Relaxed structures: In0.5Al0.0625Ga0.4375As/GaAs0.3125Sb0.6875 on InP(001)

Each layer is strained to the substrate's lattice, and an alloy is one quasirandom cell.

A superlattice of the two layers (AlAs33Ga33In14Sb15), relaxed in r2SCAN:
96
Lattice="8.3226 0 0 0 8.3226 0 0 0 35.6667" pbc="T T T"
In 0.044 4.188 0.611
Ga 4.116 4.276 0.655
In 0.029 8.295 0.674
In 4.141 8.219 0.768
As 6.146 4.192 2.038
As 2.176 4.274 2.168
As 6.273 8.315 2.237
As 2.058 8.212 2.327
In 2.118 2.125 3.7
In 6.196 2.149 3.688
Ga 2.099 6.196 3.714
In 6.229 6.191 3.724
As 0.11 6.128 5.144
As 8.317 2.198 5.215
As 4.056 6.235 5.216
As 4.158 2.083 5.328
Ga 0.039 4.186 6.628
Ga 4.131 4.191 6.625
In 0.03 8.302 6.625
Ga 4.122 8.29 6.633
As 6.243 4.267 7.929
As 2.089 4.16 8.034
As 6.13 8.221 8.038
As 2.185 0.008 8.143
In 6.206 2.12 9.447
Ga 2.117 6.206 9.438
Al 6.208 6.206 9.425
Ga 2.124 2.125 9.46
As 8.319 6.232 10.715
As 0.11 2.087 10.841
As 4.165 6.125 10.841
As 4.057 2.2 10.965
In 0.051 8.276 12.34
In 4.122 8.286 12.34
In 0.025 4.204 12.369
Ga 4.124 4.205 12.392
As 6.246 0.007 13.83
As 6.142 4.162 13.806
As 2.169 4.279 13.897
As 2.09 8.209 13.966
In 2.096 2.098 15.369
In 6.221 2.076 15.4
Ga 2.115 6.23 15.402
In 6.212 6.253 15.385
As 0.102 6.249 16.818
As 0.014 2.069 16.945
As 4.062 6.261 16.912
As 4.141 2.056 16.987
Ga 0.024 4.205 18.194
Ga 4.138 4.173 18.259
Ga 0.093 8.274 18.276
Ga 4.059 8.304 18.355
Sb 2.053 4.171 19.798
Sb 6.269 4.204 19.761
As 2.046 8.291 19.793
Sb 6.266 8.283 19.805
Ga 1.987 1.977 21.215
Ga 6.356 2.104 21.291
Ga 2.068 6.319 21.301
Ga 6.249 6.221 21.412
As 0.037 2.081 22.719
Sb 4.145 2.08 22.702
As 0.031 6.24 22.736
As 4.126 6.234 22.726
Ga 0.006 -0.001 24.072
Ga 0.093 4.164 24.136
Ga 4.161 8.228 24.138
Ga 4.059 4.245 24.199
As 2.063 4.18 25.642
Sb 6.252 4.177 25.671
Sb 2.068 8.313 25.657
Sb 6.259 8.306 25.656
Ga 2.078 2.186 27.102
Ga 2.065 6.145 27.125
Ga 6.241 2.063 27.219
Ga 6.257 6.26 27.247
Sb 0.037 2.071 28.745
Sb 4.12 2.079 28.735
Sb 4.123 6.239 28.746
Sb 0.039 6.251 28.754
Ga 4.038 0.003 30.346
Ga 4.167 4.153 30.297
Ga 8.314 4.17 30.274
Ga 0.116 8.311 30.362
Sb 2.066 4.164 31.82
Sb 6.255 4.163 31.849
Sb 6.233 8.317 31.819
As 2.083 8.302 31.855
Ga 2.014 1.994 33.276
Ga 2.093 6.306 33.341
Ga 6.326 2.072 33.395
Ga 6.22 6.246 33.42
As 0.048 2.051 34.743
As 0.016 6.27 34.696
Sb 4.127 2.132 34.825
As 4.137 6.195 34.783
